Relaxed structures from a DFT study of interstitial H in amorphous In2O3

They can include metastable forms and reference structures, such as a clean host or a free molecule. Learned potentials proposed many of the starting structures, and made any amorphous part.

A periodic cell (HIn72O108, charge +1), relaxed in r2SCAN:
181
Lattice="13.4333 0 0 0 13.4333 0 0 0 13.4333" pbc="T T T"
In 9.921 6.75 0.119
In 13.089 8.057 0.065
O 11.958 0.367 0.157
O 6.819 3.053 0.246
In 2.039 10.764 0.179
In 7.552 1.132 0.371
O 1.083 3.98 0.407
O 5.604 7.378 0.358
In 9.871 10.196 0.42
O 3.99 4.675 0.72
In 12.553 4.783 0.851
In 12.629 11.843 0.897
O 3.06 12.378 0.968
O 11.164 8.387 1.099
O 0.527 9.617 1.145
In 8.033 4.363 1.271
O 5.984 13.376 1.315
In 2.737 2.877 1.391
In 7.303 8.37 1.379
O 6.065 10.13 1.39
O 1.111 1.398 1.464
O 3.446 9.591 1.481
In 10.553 1.178 1.626
O 8.421 6.534 1.638
O 12.055 2.866 1.709
In 7.471 11.789 1.795
O 10.878 5.407 1.984
In 4.933 6.185 2.009
O 0.094 6.495 1.954
In 1.945 8.254 2.079
O 8.599 9.916 2.112
O 8.636 0.265 2.161
O 10.964 11.373 2.163
O 9.21 2.988 2.375
O 0.373 12.109 2.603
In 2.103 13.234 2.627
O 6.51 4.935 2.661
O 3.569 1.458 2.766
O 3.065 6.615 2.811
In 11.554 7.193 2.784
In 4.655 10.495 2.979
In 13.428 2.135 3.212
O 1.84 3.555 3.191
O 6.362 7.629 3.242
In 5.285 0.386 3.341
O 11.749 0.75 3.323
O 6.442 2.115 3.353
In 1.281 5.549 3.445
In 10.762 3.862 3.567
In 10.119 9.965 3.556
O 6.3 11.858 3.584
In 8.131 6.467 3.797
O 3.607 12.188 3.804
In 8.358 1.574 3.932
O 9.856 7.842 3.991
O 1.395 8.768 4.035
In 12.302 12.339 4.045
O 12.757 3.853 4.31
In 6.07 3.897 4.448
O 1.264 0.913 4.47
In 3.008 2.383 4.622
O 12.478 7.004 4.569
O 11.904 10.401 4.597
O 9.563 5.171 4.774
O 4.647 9.381 4.752
O 10.037 2.341 4.907
O 4.157 4.116 5.127
O 8.947 10.646 5.059
In 13.04 8.883 5.261
O 7.828 0.221 5.434
O 4.567 1.006 5.41
O 1.518 5.659 5.423
O 6.819 5.721 5.383
In 5.864 7.744 5.356
In 7.23 11.695 5.453
In 2.767 8.857 5.559
In 10.767 6.664 5.821
O 7.264 2.896 5.865
In 3.609 12.357 5.919
O 12.357 13.077 6.126
In 0.231 4.154 6.28
O 2 2.821 6.435
O 7.63 8.116 6.374
In 10.931 1.479 6.494
In 3.24 5.333 6.545
O 2.427 10.706 6.485
In 0.659 0.795 6.59
In 8.462 4.318 6.649
O 4.016 7.381 6.6
In 6.396 1.104 6.676
O 11.186 8.522 6.718
O 5.514 12.175 6.692
O 0.907 8.515 6.804
In 9.213 9.562 6.815
O 12.267 5.57 6.937
O 12.744 2.394 7.113
O 2.507 0.072 7.243
O 9.538 5.942 7.446
O 7.712 11.012 7.412
In 3.27 1.874 7.822
O 9.926 3.099 7.781
O 1.502 5.273 7.896
In 0.314 6.941 8.028
O 10.368 0.233 8.072
O 5.26 2.218 8.109
O 10.411 10.892 8.132
In 7.814 7.017 8.241
In 1.563 10.102 8.312
In 12.034 12.231 8.293
In 5.911 10.874 8.412
O 7.578 0.671 8.489
In 11.075 4.803 8.493
O 7.313 4.908 8.57
O 4.045 5.274 8.567
O 0.157 0.286 8.736
O 9.117 8.544 8.74
In 4.013 7.752 8.816
O 6.085 8.203 8.807
In 8.865 12.12 8.82
In 11.231 8.842 8.898
O 12.924 10.263 8.878
O 4.112 9.983 8.954
O 1.928 8.111 9.144
In 9.36 1.656 9.322
In 5.545 4.058 9.303
O 12.156 6.935 9.347
O 2.126 2.614 9.379
O 12.9 4.136 9.496
In 13.02 2.109 9.587
H 6.183 8.572 9.717
In 2.201 4.745 9.751
O 5.489 12.443 9.766
O 1.845 11.367 9.89
In 6.225 0.968 10.053
O 7.706 10.723 10.067
O 10.372 4.89 10.476
O 12.137 12.43 10.506
O 11.12 1.726 10.605
O 7.828 6.953 10.582
In 3.792 11.398 10.616
O 4.998 2.499 10.689
O 8.331 2.843 10.7
In 8.236 4.937 10.731
O 8.975 13.162 10.66
In 0.871 12.91 10.816
O 3.909 7.109 10.859
In 8.566 8.941 10.866
O 10.672 9.276 10.894
In 12.444 5.536 11.025
O 1.122 5.963 11.129
In 12.413 10.465 11.194
In 2.847 1.98 11.273
O 6.101 4.94 11.3
In 2.018 8.076 11.292
O 0.684 1.52 11.449
O 3.066 13.33 11.397
O 3.143 4.116 11.545
In 5.866 6.987 11.647
O 0.091 8.808 11.635
O 6.259 9.01 11.584
In 7.111 11.896 11.654
In 10.692 13.289 11.867
In 10.186 3.156 11.958
O 3.079 9.797 12.041
O 6.449 0.455 12.101
O 5.127 11.486 12.358
O 12.155 3.68 12.484
In 5.131 3.565 12.613
O 0.494 11.73 12.59
O 11.222 11.281 12.797
O 9.081 4.877 12.881
In 2.3 5.425 12.944
O 11.943 6.384 12.874
O 8.775 8.496 13.035
O 9.562 1.472 13.146
O 3.797 1.952 13.227
In 4.898 9.519 13.154
In 4.479 13.337 13.203
In 13.281 2.022 13.321
O 8.355 11.703 13.317
O 1.857 7.388 13.418

A periodic cell (HIn72O108, charge +1), relaxed in HSE06:
181
Lattice="13.4333 0 0 0 13.4333 0 0 0 13.4333" pbc="T T T"
O 11.967 0.378 0.146
In 9.937 6.756 0.108
In 13.111 8.039 0.098
O 6.829 3.056 0.214
In 2.051 10.764 0.193
In 7.561 1.136 0.347
O 5.62 7.391 0.343
O 1.104 3.987 0.387
In 9.894 10.21 0.473
O 3.992 4.67 0.674
In 12.573 4.778 0.856
In 12.635 11.878 0.895
O 3.046 12.391 0.966
O 11.204 8.366 1.131
In 8.054 4.351 1.244
O 0.573 9.594 1.163
O 5.99 13.396 1.303
In 2.743 2.867 1.358
In 7.318 8.376 1.354
O 6.071 10.138 1.428
O 1.122 1.398 1.455
O 3.464 9.613 1.497
In 10.56 1.213 1.607
O 8.439 6.524 1.606
O 12.087 2.853 1.673
In 7.459 11.798 1.802
In 4.97 6.182 1.948
O 10.904 5.379 2.005
O 0.105 6.465 1.99
O 8.644 0.278 2.145
In 1.985 8.266 2.08
O 8.604 9.935 2.13
O 10.997 11.347 2.201
O 9.229 2.998 2.372
O 6.534 4.937 2.625
O 0.364 12.142 2.605
In 2.109 13.243 2.627
O 3.571 1.456 2.752
O 3.114 6.63 2.756
In 11.554 7.157 2.795
In 4.67 10.493 3.008
In 13.426 2.127 3.193
O 1.848 3.542 3.154
O 6.405 7.63 3.235
In 5.296 0.422 3.329
O 11.744 0.747 3.288
O 6.468 2.131 3.368
In 1.397 5.538 3.383
In 10.752 3.862 3.591
In 10.093 9.937 3.597
O 6.293 11.902 3.59
In 8.143 6.446 3.742
O 3.585 12.174 3.81
In 8.373 1.565 3.903
O 9.834 7.826 3.983
O 1.448 8.774 4.049
In 12.244 12.323 4.001
O 12.726 3.797 4.306
In 6.1 3.931 4.426
O 1.28 0.977 4.484
In 3.033 2.414 4.599
O 12.429 7.057 4.598
O 11.882 10.397 4.618
O 4.643 9.339 4.738
O 9.572 5.181 4.785
O 10.024 2.325 4.908
O 4.17 4.194 4.982
O 8.876 10.582 5.076
In 13.078 8.904 5.192
O 7.816 0.27 5.438
O 4.577 1.036 5.383
O 1.488 5.66 5.366
O 6.864 5.758 5.352
In 5.864 7.718 5.351
In 7.247 11.752 5.446
In 2.79 8.843 5.596
In 10.742 6.691 5.837
O 7.237 2.957 5.891
In 3.599 12.37 5.899
O 12.316 13.063 6.088
In 0.21 4.177 6.223
O 2.147 3.032 6.427
In 10.944 1.498 6.493
In 3.186 5.239 6.502
In 0.605 0.74 6.553
O 3.966 7.32 6.587
O 7.441 8.207 6.577
O 2.524 10.67 6.577
O 5.503 12.212 6.645
In 6.393 1.168 6.673
In 8.475 4.326 6.666
O 0.847 8.545 6.801
O 11.066 8.532 6.759
O 12.241 5.563 6.931
In 9.124 9.572 6.872
O 12.798 2.385 7.034
O 2.477 0.128 7.149
O 7.721 11.123 7.423
O 9.525 5.945 7.462
In 3.247 1.896 7.792
O 9.953 3.106 7.779
O 1.462 5.334 7.878
In 0.264 6.964 8.013
O 10.375 0.258 8.067
O 5.222 2.241 8.094
O 10.388 10.907 8.158
In 7.822 6.983 8.306
In 1.466 10.095 8.301
In 12.002 12.236 8.321
In 5.916 11.045 8.384
O 7.568 0.718 8.508
In 11.086 4.804 8.499
O 7.322 4.881 8.603
O 3.966 5.206 8.55
O 0.129 0.264 8.704
In 3.898 7.569 8.808
O 9.033 8.576 8.793
In 11.167 8.847 8.904
O 12.883 10.271 8.898
In 8.88 12.143 8.865
O 5.951 7.628 9.126
O 1.904 8.155 9.147
O 4.428 9.835 9.084
In 9.375 1.668 9.329
In 5.521 4.079 9.3
O 12.133 6.946 9.343
O 2.091 2.547 9.368
H 5.962 8.572 9.357
O 12.929 4.104 9.503
In 13.049 2.074 9.614
In 2.072 4.669 9.717
O 5.397 12.518 9.738
O 1.925 11.37 9.822
In 6.228 0.972 10.069
O 7.694 10.778 10.091
O 10.399 4.876 10.47
O 12.177 12.417 10.531
O 11.149 1.726 10.6
In 3.833 11.333 10.619
O 5.018 2.508 10.684
O 8.389 2.851 10.723
O 7.956 6.936 10.706
O 9.031 13.196 10.661
In 8.238 4.921 10.776
In 0.911 12.856 10.828
O 3.831 7.084 10.924
In 8.532 8.967 10.921
O 10.642 9.308 10.881
In 12.434 5.529 11.027
O 1.092 5.955 11.103
In 12.375 10.449 11.221
In 2.864 1.948 11.258
O 6.081 4.977 11.273
In 1.997 8.086 11.312
O 3.063 13.302 11.408
O 0.696 1.472 11.452
O 3.091 4.075 11.487
In 5.873 7.069 11.496
O 0.083 8.823 11.674
O 6.377 9.05 11.748
In 7.104 11.858 11.716
In 10.73 13.307 11.86
In 10.221 3.154 11.955
O 6.475 0.423 12.092
O 3.088 9.791 12.067
O 5.121 11.481 12.37
O 12.178 3.68 12.481
In 5.136 3.587 12.587
O 0.505 11.71 12.604
O 11.226 11.288 12.827
O 9.13 4.86 12.891
In 2.315 5.417 12.88
O 11.952 6.378 12.884
O 9.574 1.483 13.147
O 8.844 8.524 13.082
O 3.818 1.95 13.206
In 4.908 9.508 13.197
In 4.472 13.33 13.206
In 13.301 2.027 13.313
O 8.36 11.698 13.347
O 1.835 7.355 13.419

A periodic cell (HIn72O108, charge +1), relaxed in r2SCAN:
181
Lattice="13.4333 0 0 0 13.4333 0 0 0 13.4333" pbc="T T T"
In 13.062 8.069 0.066
O 11.957 0.345 0.169
In 9.897 6.692 0.196
In 9.755 10.056 0.171
In 2.045 10.789 0.165
O 6.808 3.077 0.276
In 7.54 1.162 0.359
O 1.061 3.991 0.401
O 5.607 7.384 0.444
O 3.948 4.701 0.718
In 12.539 4.776 0.836
In 12.623 11.815 0.92
O 3.031 12.421 0.937
O 11.143 8.422 1.064
O 0.515 9.647 1.122
O 5.989 13.386 1.305
In 2.727 2.898 1.402
In 7.963 4.407 1.37
O 1.108 1.419 1.465
In 7.292 8.342 1.515
O 3.449 9.634 1.523
O 6.094 10.129 1.48
In 10.56 1.11 1.661
O 12.039 2.852 1.678
O 8.424 6.541 1.795
In 7.504 11.802 1.774
O 0.086 6.543 1.909
O 10.888 5.425 1.964
O 8.68 9.934 2.001
In 4.879 6.205 2.088
In 1.927 8.283 2.062
O 8.616 0.279 2.163
O 11.008 11.67 2.31
O 9.182 3.003 2.408
O 0.37 12.159 2.61
In 2.109 13.245 2.633
O 6.356 4.889 2.657
O 3.567 1.464 2.767
O 2.985 6.628 2.802
In 11.568 7.214 2.772
In 4.697 10.484 3.064
In 13.421 2.166 3.202
O 1.822 3.576 3.196
In 5.288 0.395 3.341
O 6.43 2.123 3.406
O 6.32 7.655 3.358
O 11.691 0.882 3.456
In 1.193 5.568 3.453
In 10.187 10.072 3.456
In 10.726 3.884 3.566
O 6.335 11.895 3.585
O 3.62 12.191 3.815
O 9.993 7.972 3.947
In 8.349 1.593 3.951
O 1.372 8.82 4.008
In 12.272 12.398 4.038
In 8.169 6.72 4.057
O 12.725 3.891 4.278
O 1.247 0.933 4.466
In 6.068 3.942 4.497
In 2.995 2.372 4.623
O 12.527 6.967 4.554
O 11.94 10.429 4.593
O 9.586 5.25 4.77
O 4.689 9.447 4.871
O 9.93 2.487 5.032
O 9.029 10.76 4.98
O 4.14 4.071 5.165
In 13.024 8.88 5.243
O 4.55 0.984 5.44
O 1.46 5.611 5.421
In 7.272 11.72 5.444
O 7.882 0.244 5.479
O 6.798 5.719 5.483
In 2.747 8.873 5.515
In 5.877 7.798 5.604
In 10.812 6.658 5.839
O 7.206 2.899 5.923
In 3.653 12.331 5.945
O 8.032 7.986 5.951
O 12.332 13.093 6.144
In 0.196 4.123 6.264
O 1.981 2.797 6.447
O 3.826 7.301 6.447
In 10.908 1.462 6.489
In 3.183 5.282 6.532
In 0.647 0.793 6.586
In 8.54 4.235 6.614
O 2.492 10.676 6.551
In 6.389 1.086 6.691
O 11.265 8.505 6.722
In 9.321 9.574 6.676
O 5.561 12.168 6.731
O 0.885 8.532 6.804
O 12.267 5.549 6.968
O 12.72 2.385 7.118
O 2.482 0.034 7.234
O 7.758 10.932 7.347
O 9.557 5.884 7.452
In 3.261 1.827 7.807
O 9.946 3.067 7.844
O 6.033 8.095 7.823
O 1.468 5.24 7.879
In 0.315 6.936 7.998
O 10.352 0.221 8.082
In 7.807 6.994 8.064
O 10.43 10.88 8.102
O 5.238 2.183 8.154
In 1.531 10.066 8.313
In 12.026 12.239 8.305
In 5.985 10.743 8.405
O 7.567 0.656 8.509
In 11.082 4.774 8.519
O 7.317 4.861 8.58
O 4.011 5.351 8.613
In 4.123 7.722 8.597
O 9.099 8.532 8.627
O 0.155 0.283 8.752
In 8.859 12.104 8.773
In 11.208 8.848 8.898
O 12.914 10.261 8.925
O 2.014 8.072 9.12
O 4.253 9.869 9.088
In 5.515 4.091 9.3
In 9.337 1.627 9.363
O 2.136 2.582 9.377
O 12.177 6.962 9.354
O 12.937 4.133 9.544
In 12.984 2.09 9.624
In 2.101 4.693 9.733
O 5.522 12.395 9.76
O 1.881 11.336 9.88
In 6.147 0.962 10.026
O 7.671 10.708 10.002
O 7.753 6.975 10.413
O 10.367 4.924 10.493
O 12.123 12.446 10.525
O 11.099 1.729 10.637
In 3.823 11.39 10.611
O 8.981 13.112 10.649
O 5.006 2.552 10.713
O 8.351 2.856 10.74
In 8.228 4.945 10.652
In 8.5 8.92 10.738
O 4.178 7.481 10.804
In 0.895 12.9 10.802
H 4.439 8.426 10.879
O 10.583 9.334 10.889
In 12.432 5.569 11.032
O 1.142 6.019 11.11
In 1.937 8.117 11.246
In 12.378 10.488 11.203
In 2.85 2.006 11.282
O 6.095 5.001 11.336
O 3.084 13.348 11.357
O 0.686 1.514 11.458
O 3.125 4.176 11.52
O 0.013 8.799 11.613
In 7.072 11.896 11.6
O 6.27 9.064 11.719
In 6.103 7.021 11.801
In 10.672 13.292 11.888
In 10.146 3.177 12.002
O 3.086 9.765 12.047
O 6.436 0.466 12.08
O 5.103 11.499 12.386
O 12.135 3.683 12.47
In 5.131 3.608 12.637
O 0.481 11.717 12.567
O 9.01 4.889 12.913
O 11.931 6.386 12.878
O 11.208 11.245 12.856
In 2.269 5.439 12.965
O 8.692 8.331 12.962
O 9.562 1.452 13.167
O 3.787 1.982 13.225
In 4.48 13.366 13.2
In 13.258 2.013 13.324
In 4.907 9.564 13.259
O 8.319 11.654 13.252
O 1.864 7.428 13.368

A periodic cell (HIn72O108, charge +1), relaxed in HSE06:
181
Lattice="13.4333 0 0 0 13.4333 0 0 0 13.4333" pbc="T T T"
O 11.929 0.379 0.132
In 13.076 8.046 0.051
In 9.908 6.75 0.201
In 2.016 10.767 0.177
O 6.824 3.081 0.259
In 7.532 1.154 0.36
O 1.055 3.968 0.394
In 9.834 10.191 0.406
O 5.627 7.368 0.459
O 3.937 4.673 0.704
In 12.529 4.768 0.829
In 12.581 11.879 0.866
O 3.008 12.401 0.934
O 11.187 8.356 1.084
O 0.551 9.575 1.12
In 7.974 4.426 1.342
O 5.968 13.4 1.323
O 1.101 1.401 1.448
In 2.723 2.859 1.385
In 7.28 8.354 1.533
O 3.432 9.624 1.539
O 6.045 10.128 1.508
In 10.527 1.204 1.613
O 12.038 2.847 1.67
O 8.422 6.548 1.778
In 7.446 11.802 1.809
O 0.112 6.48 1.939
O 10.905 5.415 1.986
O 10.933 11.308 2.045
In 4.894 6.177 2.056
In 1.933 8.264 2.072
O 8.58 9.925 2.119
O 8.618 0.295 2.153
O 9.176 3.035 2.394
O 6.351 4.864 2.636
O 0.356 12.11 2.556
In 2.092 13.219 2.622
O 3.55 1.433 2.775
O 3.018 6.62 2.779
In 11.6 7.19 2.786
In 4.666 10.479 3.084
In 13.392 2.121 3.177
O 1.836 3.532 3.177
O 11.744 0.708 3.268
In 5.277 0.394 3.365
O 6.418 2.112 3.431
In 1.283 5.521 3.406
O 6.349 7.62 3.377
In 10.142 10.04 3.529
In 10.708 3.901 3.582
O 6.302 11.903 3.617
O 3.58 12.171 3.834
In 8.341 1.58 3.931
O 9.997 7.949 3.945
O 1.376 8.805 4.022
In 8.188 6.727 4.06
In 12.396 12.388 4.09
O 12.703 3.812 4.276
O 1.204 0.892 4.441
In 6.067 3.941 4.479
In 2.983 2.35 4.617
O 12.498 6.999 4.588
O 11.947 10.455 4.563
O 9.588 5.246 4.808
O 4.665 9.389 4.844
O 10.038 2.318 4.879
O 9.015 10.79 5.037
O 4.148 4.037 5.188
In 13.019 8.895 5.236
O 1.467 5.558 5.378
O 7.806 0.266 5.471
O 4.553 0.976 5.455
O 6.818 5.702 5.48
In 2.74 8.862 5.528
In 7.249 11.742 5.481
In 5.887 7.786 5.605
O 7.268 2.933 5.886
In 10.798 6.678 5.86
O 8.025 8.004 5.966
In 3.633 12.315 5.956
O 12.37 13.089 6.146
In 0.172 4.121 6.225
O 1.952 2.76 6.42
In 10.886 1.508 6.509
In 3.179 5.28 6.52
O 3.809 7.289 6.452
In 0.641 0.824 6.595
O 2.499 10.646 6.579
In 6.398 1.18 6.691
In 8.418 4.37 6.678
O 11.23 8.542 6.704
In 9.286 9.602 6.724
O 5.518 12.075 6.721
O 0.856 8.524 6.807
O 12.252 5.54 6.961
O 12.699 2.402 7.095
O 2.477 0.05 7.208
O 7.755 10.986 7.406
O 9.547 5.937 7.489
In 3.265 1.832 7.778
O 9.889 3.101 7.792
O 6.015 8.044 7.805
O 1.471 5.229 7.857
In 0.327 6.915 7.984
O 10.35 0.253 8.071
O 5.22 2.245 8.125
In 7.815 7.066 8.134
O 10.437 10.919 8.109
In 1.51 10.063 8.322
In 12.031 12.27 8.299
In 5.979 10.792 8.433
O 7.54 0.709 8.514
In 11.066 4.753 8.496
O 7.292 4.925 8.609
O 4.005 5.34 8.612
In 4.121 7.729 8.594
O 0.153 0.321 8.742
O 9.101 8.586 8.654
In 8.879 12.103 8.825
In 11.235 8.856 8.856
O 12.918 10.292 8.894
O 2.03 8.089 9.121
O 4.315 9.855 9.148
In 9.325 1.654 9.344
In 5.509 4.103 9.32
O 12.215 6.983 9.332
O 2.184 2.589 9.368
O 12.906 4.122 9.532
In 12.978 2.091 9.648
In 2.125 4.687 9.71
O 5.517 12.398 9.786
O 1.9 11.355 9.863
In 6.173 0.939 10.063
O 7.716 10.718 10.086
O 10.375 4.948 10.467
O 7.79 7.026 10.475
O 12.164 12.458 10.502
O 11.091 1.748 10.614
In 3.818 11.382 10.63
O 8.997 13.169 10.628
O 5.05 2.546 10.713
O 8.381 2.911 10.716
In 8.239 4.989 10.68
O 4.197 7.5 10.794
In 8.596 8.955 10.826
O 10.668 9.291 10.821
In 0.905 12.895 10.803
H 4.435 8.447 10.857
In 12.431 5.584 10.998
O 1.152 5.996 11.072
In 1.941 8.102 11.25
In 12.371 10.489 11.184
In 2.871 1.997 11.266
O 6.096 5.03 11.346
O 0.699 1.513 11.45
O 3.082 13.35 11.363
O 3.135 4.157 11.504
O 0.049 8.835 11.632
In 7.049 11.841 11.678
In 6.099 7.053 11.804
O 6.274 9.082 11.809
In 10.688 13.309 11.844
In 10.148 3.197 11.981
O 6.448 0.429 12.098
O 3.07 9.757 12.066
O 5.071 11.499 12.406
O 12.127 3.67 12.473
In 5.142 3.608 12.635
O 0.477 11.723 12.58
O 11.169 11.295 12.75
O 9.032 4.939 12.903
In 2.258 5.397 12.941
O 11.953 6.369 12.862
O 8.803 8.463 13.01
O 9.539 1.49 13.146
O 3.798 1.973 13.213
In 4.462 13.356 13.222
In 13.263 2.017 13.309
O 1.864 7.372 13.344
In 4.876 9.565 13.289
O 8.292 11.674 13.328

A periodic cell (HIn72O108, charge +1), relaxed in r2SCAN:
181
Lattice="13.4333 0 0 0 13.4333 0 0 0 13.4333" pbc="T T T"
In 13.084 8.049 0.029
O 11.93 0.335 0.141
In 2.033 10.755 0.165
In 7.526 1.13 0.336
O 6.801 3.053 0.266
In 9.93 6.668 0.287
O 1.061 3.952 0.391
O 5.563 7.356 0.407
In 9.86 10.166 0.426
O 3.935 4.669 0.742
In 12.554 4.753 0.847
In 12.626 11.821 0.86
O 3.025 12.396 0.921
O 11.195 8.377 1.118
O 0.508 9.615 1.114
O 5.972 13.372 1.3
In 2.719 2.86 1.396
In 7.937 4.388 1.369
O 1.087 1.383 1.462
In 7.258 8.313 1.479
O 3.416 9.604 1.529
O 6.042 10.1 1.475
In 10.529 1.153 1.615
O 12.025 2.839 1.696
O 8.405 6.512 1.833
In 7.444 11.767 1.764
O 0.12 6.483 1.947
O 10.909 5.419 1.998
O 8.614 0.248 2.136
In 4.875 6.194 2.077
In 1.909 8.248 2.071
O 8.574 9.895 2.112
O 10.944 11.368 2.064
O 9.178 2.991 2.388
O 0.35 12.1 2.582
In 2.092 13.208 2.616
O 6.344 4.869 2.673
O 3.544 1.433 2.771
O 3.001 6.621 2.843
In 11.635 7.197 2.804
In 4.653 10.456 3.059
In 13.395 2.122 3.206
O 1.806 3.524 3.199
In 5.27 0.376 3.334
O 11.704 0.74 3.337
O 6.421 2.1 3.41
O 6.285 7.623 3.353
In 1.251 5.522 3.464
In 10.168 10.01 3.467
In 10.708 3.874 3.579
O 6.292 11.873 3.58
O 3.583 12.165 3.813
In 8.341 1.547 3.924
O 10.01 7.931 3.988
O 1.368 8.819 4.016
In 8.146 6.713 4.06
In 12.348 12.373 4.08
O 12.7 3.823 4.317
O 1.211 0.871 4.462
In 6.056 3.92 4.5
In 2.98 2.334 4.629
O 12.54 6.965 4.601
O 11.912 10.434 4.598
O 9.556 5.218 4.812
O 9.984 2.364 4.933
O 4.656 9.437 4.879
O 9.055 10.879 4.933
O 4.127 4.037 5.171
In 13.031 8.89 5.242
O 4.548 0.95 5.427
O 1.462 5.578 5.44
In 7.227 11.705 5.433
O 7.836 0.227 5.47
O 6.787 5.715 5.526
In 2.728 8.846 5.547
In 5.842 7.804 5.601
In 10.808 6.638 5.842
O 7.223 2.9 5.919
O 7.982 8.04 5.917
In 3.626 12.312 5.944
O 12.343 13.074 6.154
In 0.181 4.108 6.293
O 1.947 2.75 6.44
In 10.893 1.485 6.503
In 3.194 5.278 6.544
O 3.833 7.304 6.514
In 9.37 9.613 6.523
O 2.418 10.681 6.518
In 0.651 0.782 6.603
In 6.376 1.098 6.674
In 8.451 4.319 6.661
O 11.226 8.51 6.716
O 5.53 12.095 6.725
O 0.858 8.511 6.808
O 12.239 5.533 6.974
O 12.707 2.366 7.143
O 2.495 0.034 7.251
O 7.767 10.896 7.327
O 9.514 5.983 7.49
In 3.236 1.844 7.837
O 9.896 3.104 7.802
O 1.472 5.219 7.915
O 6.01 8.18 7.868
In 0.323 6.914 8.028
O 10.339 0.233 8.08
In 7.716 7.001 8.092
O 10.413 10.879 8.056
O 5.231 2.125 8.164
In 1.538 10.057 8.318
In 12.018 12.242 8.297
In 5.965 10.656 8.355
O 7.561 0.646 8.496
In 11.026 4.802 8.532
O 9.024 8.627 8.517
O 7.31 4.882 8.591
O 4.056 5.22 8.55
In 4.108 7.746 8.724
In 8.84 12.121 8.735
O 0.158 0.283 8.755
H 8.546 9.419 8.846
In 11.227 8.863 8.859
O 12.905 10.265 8.898
O 4.176 9.897 9.03
O 1.962 8.073 9.107
In 9.309 1.655 9.342
In 5.556 4.025 9.321
O 12.141 6.96 9.334
O 2.125 2.621 9.397
O 12.83 4.124 9.523
In 12.985 2.099 9.614
In 2.244 4.756 9.755
O 5.617 12.287 9.775
O 1.88 11.326 9.884
In 6.128 0.893 10.021
O 7.771 10.553 9.973
O 7.719 7.036 10.388
O 10.335 4.961 10.518
O 12.122 12.414 10.494
O 11.074 1.712 10.613
In 3.832 11.343 10.611
O 8.943 13.066 10.633
O 5.019 2.503 10.72
O 8.343 2.896 10.716
In 8.21 5.007 10.734
O 3.956 7.142 10.764
O 10.564 9.242 10.817
In 0.89 12.882 10.784
In 12.432 5.557 11.027
O 1.125 5.961 11.116
In 8.476 8.878 11.112
In 2.032 8.069 11.248
In 12.372 10.437 11.171
In 2.842 1.985 11.285
O 6.103 4.989 11.331
O 3.123 13.333 11.316
O 0.681 1.488 11.451
O 3.156 4.131 11.557
In 5.833 7.045 11.647
O 0.07 8.784 11.585
In 7.101 11.828 11.561
O 6.366 9.032 11.815
In 10.663 13.267 11.843
In 10.136 3.175 11.98
O 6.446 0.41 12.067
O 3.09 9.759 12.059
O 5.123 11.46 12.37
O 12.12 3.655 12.482
In 5.122 3.593 12.639
O 0.489 11.709 12.555
O 11.199 11.233 12.754
O 9.012 4.898 12.938
O 11.945 6.361 12.893
In 2.273 5.416 12.962
O 9.538 1.442 13.128
O 8.798 8.381 13.149
O 3.787 1.944 13.227
In 4.88 9.528 13.248
In 4.483 13.327 13.177
In 13.253 1.991 13.314
O 8.304 11.593 13.263
O 1.852 7.393 13.388
